Relaxed structures from a DFT study of an O vacancy near the interface of amorphous Al2O3 on amorphous In3GaZn2O8

They can include metastable forms and reference structures, such as a clean host or a free molecule. Learned potentials proposed many of the starting structures, and made any amorphous part.

A periodic cell (Al104Ga20In60O315Zn40, charge +1, net moment 1 μB), relaxed in HSE06:
539
Lattice="11 11 0 -11 11 0 0 0 26.1985" pbc="T T T"
O -3.457 9.469 0.242
O 7.541 9.463 0.241
O 0.326 10.043 0.203
O 0.339 21.069 0.194
In -2.771 3.527 0.401
In -2.745 14.523 0.405
O -5.485 7.184 0.578
O 5.53 7.17 0.613
In 2.585 3.751 0.66
In 2.587 14.743 0.661
Zn -4.054 11.233 0.812
Zn 6.94 11.227 0.798
Zn -7.391 11.343 0.774
Zn 3.604 11.33 0.779
O -1.761 5.169 1.012
Ga -5.263 5.31 1.033
O -1.749 16.173 1.021
In 3.462 7.454 1.1
O 1.308 7.698 1.135
In -1.614 9.079 1.074
O -5.001 14.201 1.149
O 6.006 14.189 1.126
Ga -5.256 16.29 1.056
In 3.457 18.47 1.089
O 1.309 18.713 1.125
In -1.617 20.087 1.086
O 3.871 5.216 1.423
In 0.103 5.994 1.416
O 3.871 16.22 1.409
In 0.114 17.002 1.426
Zn 0.056 2.405 1.603
Zn 0.066 13.406 1.62
O -1.816 2.258 1.702
O -7.729 9.674 1.741
O 3.271 9.66 1.748
O -1.806 13.255 1.714
Zn -9.666 9.721 1.947
O -7.698 13.036 1.922
O 3.307 13.027 1.918
Zn 1.333 9.697 1.951
O 1.044 3.973 2.261
O 1.058 14.968 2.274
O -1.533 7.481 2.398
O -5.138 11.13 2.427
O 5.869 11.128 2.422
O -1.527 18.484 2.402
O -2.138 10.493 2.572
O 8.865 10.497 2.577
O -10.133 11.792 2.572
O 0.873 11.783 2.571
O -4.47 5.676 2.736
Zn -2.53 5.723 2.719
Zn -2.522 16.722 2.727
In -5.637 13.127 2.779
In 5.371 13.126 2.766
O -4.46 16.668 2.755
O -7.086 7.263 3.14
O 3.912 7.255 3.154
Zn 4.128 5.17 3.429
Zn 4.132 16.168 3.414
Zn -2.117 2.701 3.538
Ga -0.668 11.078 3.497
Ga 10.332 11.081 3.509
Ga -8.649 12.531 3.48
Ga 2.357 12.526 3.479
Zn -2.118 13.701 3.548
O 0.572 6.489 3.609
In -6.74 9.435 3.578
O 0.253 9.429 3.635
In 4.257 9.427 3.587
O 0.581 17.493 3.607
O 0.258 20.435 3.633
O -1.558 4.488 4.017
O -3.833 12.953 3.956
O 7.169 12.954 3.952
O -1.55 15.487 4.024
Ga -0.794 7.724 4.109
Ga -0.787 18.726 4.112
O -4.862 8.927 4.187
O 6.138 8.927 4.194
In -3.74 10.695 4.157
In 7.258 10.695 4.155
O -6.26 14.504 4.186
O 4.744 14.501 4.17
In 0.65 4.424 4.311
Zn 2.314 7.088 4.3
O -7.475 11.336 4.29
O 3.529 11.331 4.291
In 0.657 15.425 4.313
Zn 2.326 18.091 4.299
O -0.96 1.472 4.62
In -4.568 6.901 4.579
In 6.439 6.9 4.586
O -0.959 12.463 4.617
O 2.666 5.255 4.838
O 2.677 16.256 4.831
O 1.771 2.572 4.887
O 1.776 13.568 4.885
O -2.459 7.132 4.993
O -2.451 18.135 4.996
O -8.054 8.689 5.231
O 2.935 8.686 5.234
Zn 1.178 9.478 5.393
Zn 1.19 20.482 5.386
O -2.186 10.162 5.597
O 8.82 10.168 5.595
In -4.688 13.88 5.621
In 6.312 13.883 5.612
O -4.144 4.995 5.676
O -4.136 15.992 5.683
O -0.168 8.09 5.892
O -0.158 19.094 5.891
Zn -6.67 11.499 6.046
O -4.652 11.487 5.998
Zn 4.334 11.504 6.046
O 6.355 11.492 5.998
In -2.041 4.979 6.051
In -2.033 15.973 6.058
In 3.114 3.875 6.227
In 3.114 14.876 6.223
O 0.104 4.851 6.285
O -5.827 6.942 6.266
O 5.17 6.935 6.265
O 0.116 15.852 6.287
Zn 1.159 1.588 6.529
In -1.849 12.037 6.486
In 9.144 12.043 6.487
Zn 1.161 12.581 6.523
O -6.484 13.384 6.611
O 4.52 13.391 6.608
O -2.889 2.947 6.753
In -2.127 8.398 6.83
O -2.886 13.94 6.754
In -2.117 19.401 6.83
O 1.16 10.647 6.877
O -9.828 10.653 6.871
Zn 0.369 6.569 7.065
In 3.886 8.244 7.118
In -7.109 8.25 7.123
Zn 0.375 17.571 7.065
Zn -5.146 5.468 7.308
Zn -5.142 16.465 7.31
O -0.407 2.017 7.503
O -0.404 13.024 7.492
O -1.66 6.412 7.639
O -6.679 10.28 7.609
O 4.324 10.275 7.599
O -1.653 17.41 7.639
O 2.12 2.821 7.762
O 2.124 13.814 7.751
O 1.777 7.754 7.869
O 1.785 18.756 7.865
O -3.82 8.738 7.979
O 7.183 8.74 7.97
In -4.557 10.751 8.007
In 6.442 10.751 8.004
O 4.168 4.702 8.078
O 4.163 15.708 8.077
Ga 0.927 9.461 8.23
Ga 0.93 20.462 8.218
O -2.637 11.55 8.405
O 8.356 11.56 8.412
In -6.992 13.519 8.697
In 4.002 13.527 8.698
O -0.822 9.142 8.807
In 7.767 13.776 8.848
O -0.819 20.139 8.785
O -4.189 4.821 8.922
O -5.043 12.704 8.939
O 5.951 12.707 8.932
In -3.22 13.764 8.851
O -4.182 15.814 8.921
In 0.354 2.998 9.11
In 0.362 13.997 9.102
Zn -2.376 5.593 9.247
O -6.624 8.011 9.219
O 4.375 8.007 9.211
Zn -2.368 16.585 9.247
O -1.581 3.836 9.727
O -1.568 14.831 9.714
Zn 2.254 7.505 9.818
O -9.169 9.637 9.83
O 1.83 9.636 9.838
In 3.962 10.078 9.844
Zn 2.251 18.516 9.817
In -4.455 8.13 9.866
In 6.547 8.124 9.854
In -7.037 10.087 9.856
In 4.8 5.208 10.039
O -7.72 12.047 9.975
O 3.294 12.039 9.968
In 4.784 16.224 10.038
O 6.072 10.149 10.194
O -4.931 10.154 10.197
In -1.724 11.08 10.19
In 9.253 11.099 10.203
O -0.113 12.301 10.343
Ga -0.877 19.063 10.334
O -0.128 1.308 10.357
O 1.758 3.761 10.417
O -2.516 7.19 10.42
Ga -0.869 8.055 10.352
O 1.784 14.781 10.381
O -2.516 18.19 10.409
O 0.505 6.917 10.646
Zn -9.473 11.432 10.643
O 0.498 17.927 10.637
Zn 1.545 11.441 10.659
O -6.413 14.258 10.71
O 4.584 14.271 10.712
Zn -5.048 12.664 10.941
O -3.03 12.672 10.895
Zn 5.928 12.664 10.925
O 7.949 12.693 10.906
O 3.185 6.312 11.048
O -5.022 6.506 11.147
O 5.985 6.506 11.137
O 3.18 17.331 11.054
O -1.173 9.511 11.537
O -1.178 20.521 11.522
Ga -8.044 13.81 11.563
Ga 2.949 13.839 11.564
In 1.376 16.347 11.835
In -1.812 2.994 11.883
In 1.389 5.337 11.855
In -1.785 13.968 11.877
O -7.286 9.537 12.03
O 3.713 9.512 12.008
Zn -3.17 6.437 12.172
Zn -3.159 17.41 12.161
In -6.548 7.483 12.302
In 4.46 7.465 12.294
O -8.907 12.329 12.296
O 2.105 12.362 12.3
O -0.164 14.995 12.438
O -0.228 4.055 12.47
O -3.045 15.545 12.635
O -3.049 4.58 12.707
O -4.792 8.53 12.748
Zn 5.526 10.31 12.736
O -5.642 12.215 12.707
O 5.339 12.193 12.682
O 2.892 4.138 12.839
O 6.204 8.524 12.751
Zn -5.47 10.327 12.769
O 2.864 15.162 12.838
O -0.984 1.429 13.314
Ga -1.083 8.968 13.318
O -0.963 12.415 13.322
Ga -1.087 19.971 13.303
O -2.313 7.587 13.534
O -2.316 18.596 13.515
Ga 0.833 1.448 13.576
Ga 0.856 12.464 13.603
In 2.466 9.446 13.663
In -8.522 9.486 13.697
O 0.618 8.405 13.784
O 0.626 19.441 13.777
O 0.874 5.704 14.001
O 3.401 7.521 14.02
O 0.848 16.708 13.99
O 3.399 18.55 14.032
Al -0.037 4.25 14.185
Ga -5.078 13.007 14.238
Ga 5.878 12.954 14.229
Al -0.042 15.232 14.159
Al -3.675 4.184 14.283
O 5.574 14.812 14.251
O -5.307 14.854 14.273
Al -3.473 15.198 14.307
Zn 3.871 4.442 14.366
Zn 3.756 15.437 14.419
O -3.279 13.402 14.49
O 7.675 13.433 14.492
In -3.87 8.537 14.607
In 7.12 8.533 14.605
O -9.588 11.04 14.63
O 1.379 10.979 14.565
O 0.999 2.918 14.674
O -4.634 10.478 14.693
O 6.375 10.501 14.678
O 0.954 13.906 14.745
O -1.587 9.934 14.84
O 9.432 9.95 14.825
Al 0.754 7.096 14.979
Al 0.747 18.111 14.954
O -1.541 15.483 15.067
In -1.835 12.08 15.225
In 9.133 12.084 15.206
O -1.337 4.443 15.374
O -3.684 5.587 15.436
O -3.711 16.68 15.381
O 3.056 9.371 15.735
O -7.941 9.391 15.766
O 4.075 5.759 15.914
O -0.785 7.254 15.903
Al -7.366 7.625 15.868
Al 3.644 7.626 15.858
O 4.048 16.762 15.931
O -0.799 18.266 15.869
O -5.357 7.649 15.951
O 5.631 7.679 15.954
O -5.731 12.556 15.979
O 5.238 12.553 15.963
Al -2.019 16.963 15.965
Al -2.011 5.964 16.063
O 1.932 6.835 16.235
O 1.916 17.875 16.222
O 3.063 3.496 16.252
Al -1.23 8.967 16.319
Al 1.831 10.54 16.268
Al -9.168 10.552 16.324
Al -4.822 11.055 16.323
Al 6.16 11.059 16.314
O 3.013 14.533 16.296
Al -1.23 19.975 16.301
Al 1.26 2.629 16.384
Al -5.239 5.837 16.434
Al 5.785 5.853 16.409
Al 1.221 13.652 16.508
O -0.562 2.046 16.623
O -2.912 8.442 16.632
O 8.078 8.505 16.627
Al 2.467 5.171 16.716
O -0.604 13.076 16.692
Al 2.37 16.199 16.729
O -3.143 11.393 16.815
O 7.838 11.419 16.799
O 0.292 9.738 16.932
O 2.053 12.157 16.894
O -9.009 12.19 17.035
Al -6.435 13.854 16.995
Al 4.536 13.862 16.975
O 0.289 20.736 16.958
O 0.791 4.212 17.148
O 0.657 15.326 17.054
Al -1.177 3.605 17.255
O -5.265 15.183 17.264
O 5.744 15.16 17.253
O -5.492 9.826 17.393
O 5.502 9.846 17.401
Al -1.216 14.594 17.395
Al -4.456 8.261 17.495
Al 6.541 8.28 17.497
O -2.1 16.177 17.553
O -2.063 5.189 17.68
O -2.891 2.903 17.823
O -2.953 13.9 17.83
O -7.147 7.738 17.876
O 3.848 7.766 17.856
O -4.376 6.399 17.98
O -4.371 17.421 17.972
Al -3.721 4.447 18.133
Al -3.724 15.47 18.128
O -8.393 10.251 18.232
O 2.587 10.279 18.219
Al -6.896 9.387 18.348
Al 4.078 9.42 18.334
Al 7.906 12.251 18.345
Al -3.087 12.249 18.356
O 2.575 5.322 18.472
O 4.192 13.045 18.473
O -6.851 13.053 18.505
O 2.543 16.314 18.477
Al 0.829 9.652 18.669
Al 2.531 12.152 18.726
Al 0.832 20.633 18.692
Al -8.452 12.061 18.795
O 1.425 13.595 18.829
Al 2.694 7 18.938
Al 2.704 17.971 18.976
O -0.631 3.475 19.111
Al 1.077 4.461 19.066
Al 1.094 15.387 19.101
O 1.312 8.032 19.158
O -4.208 8.553 19.249
O -4.555 11.639 19.153
O 6.46 11.643 19.163
O -0.8 14.519 19.191
O 1.323 19.015 19.172
O 6.811 8.565 19.252
O -0.862 9.135 19.26
O -0.831 20.133 19.313
O 0.019 5.816 19.418
O -1.679 11.921 19.379
O 9.297 11.883 19.394
O -10.174 11.291 19.523
O 0.035 16.779 19.46
Al -0.191 1.826 19.579
O 0.777 11.232 19.564
Al -0.119 12.88 19.552
Al -3.812 6.831 19.706
Al -3.8 17.834 19.7
O -3.511 4.748 19.882
Al -1.593 5.094 19.871
Al -0.366 7.493 19.904
O -3.506 15.775 19.88
Al -0.343 18.458 19.922
O -2.101 6.853 20.026
Al -5.934 12.569 20.001
Al 5.059 12.576 19.982
Al -1.574 16.069 19.956
O -2.085 17.842 20.028
O -6.485 9.386 20.14
O 4.505 9.392 20.128
Al -4.643 10.02 20.29
Al 6.341 10.018 20.287
Al -1.53 10.39 20.263
Al 9.43 10.351 20.295
O 3.326 11.916 20.413
O 3.409 6.813 20.533
O -7.664 11.891 20.456
O 3.417 17.809 20.578
O 1.831 4.302 20.839
O -5.089 6.408 20.878
O 5.911 6.423 20.869
O 1.815 15.346 20.924
O -5.096 13.866 20.978
O 5.895 13.857 20.982
O -3.045 10.24 21.053
O 7.928 10.226 21.082
O 0.438 1.935 21.258
Al -6.181 7.789 21.314
Al 4.792 7.791 21.291
O 0.427 12.922 21.29
Al -4.877 15.671 21.324
Al 6.116 15.653 21.334
O -5.436 11.395 21.388
O 5.542 11.394 21.375
O -8.969 9.838 21.519
O 2.063 9.841 21.547
Al -7.228 10.459 21.517
Al 3.772 10.516 21.475
Al -10.05 11.229 21.52
Al 0.941 11.208 21.467
O -1.186 4.659 21.559
Al 2.922 5.512 21.602
O 0.115 7.469 21.612
O -1.176 15.663 21.636
O 0.122 18.457 21.636
O -0.604 10.426 21.737
O 10.389 10.463 21.743
Al 2.924 16.522 21.669
O -4.846 8.823 21.956
O 6.114 8.816 21.96
Al 1.355 3.136 22.08
Al 1.35 14.121 22.102
O 4.339 4.608 22.189
O 4.333 15.585 22.226
Al -4.501 12.712 22.316
Al 6.495 12.691 22.318
Al 1.673 8.168 22.381
Al 1.665 19.189 22.389
Al 0.057 5.788 22.477
Al 0.089 16.779 22.531
O 3.584 8.255 22.587
O -7.395 8.364 22.571
Al -3.465 9.615 22.647
O 1.836 6.293 22.747
Al 7.487 9.594 22.665
O -2.845 13.323 22.701
O 8.155 13.315 22.683
O -3.844 4.874 22.831
O -3.841 15.879 22.836
O 1.867 17.351 22.814
Al -2.186 4.158 22.955
O 2.728 13.42 23.023
O -8.256 13.487 23.014
Al -2.194 15.132 22.988
O 0.573 4.068 23.302
O 3.951 10.923 23.287
O -7.037 10.964 23.297
O 0.623 15.079 23.344
Al -0.571 10.011 23.431
O 0.991 11.412 23.436
O -9.964 11.482 23.409
Al -0.627 20.991 23.426
O -2.053 8.925 23.46
O 6.97 11.092 23.548
Al 4.116 14.396 23.521
Al -6.863 14.454 23.522
O -2.082 19.905 23.454
O -3.994 11.114 23.556
O -1.262 5.904 23.698
O -5.434 13.418 23.69
O 5.56 13.391 23.69
O -1.226 16.905 23.758
O 0.713 8.801 23.853
Al -8.345 11.931 23.89
Al 2.62 11.857 23.884
O 0.704 19.852 23.851
O -6.025 6.495 24.013
O 4.957 6.42 24.097
Al -4.496 5.789 24.223
Al 4.1 7.893 24.215
Al -6.897 7.951 24.203
Al -4.488 16.766 24.245
Al -5.605 10.836 24.345
Al 5.374 10.801 24.342
Al -2.459 12.535 24.265
Al 8.573 12.58 24.26
Al -1.803 7.396 24.392
Al -1.808 18.389 24.414
O 9.823 11.339 24.533
O -1.675 3.381 24.587
O -1.189 11.33 24.565
O -1.665 14.372 24.606
O -3.494 7.14 24.824
O -5.652 9.133 24.808
O 5.341 9.094 24.807
O -3.498 18.125 24.839
Al 0.064 3.824 24.954
Al 0.069 14.827 24.976
Al 0.526 0.591 25.337
O 2.775 8.028 25.347
O -7.005 14.4 25.304
O 3.991 14.38 25.303
O 2.774 19.065 25.333
Al 0.51 11.584 25.365
O -4.44 4.654 25.58
Al 0.976 8.391 25.617
O -8.661 11.63 25.552
O 2.329 11.591 25.557
O -3.55 12.801 25.65
O 7.452 12.798 25.63
Al -5.323 13.599 25.596
Al 5.667 13.569 25.585
O -4.421 15.621 25.589
Al 0.974 19.422 25.616
O 0.419 2.305 25.836
O -0.783 7.763 25.773
Al -4.496 8.232 25.808
Al 6.499 8.216 25.826
O -5.824 11.781 25.83
O 5.173 11.754 25.828
O -0.786 18.802 25.775
O 0.439 13.305 25.856
O 1.011 4.915 25.961
O 1.016 15.92 25.984
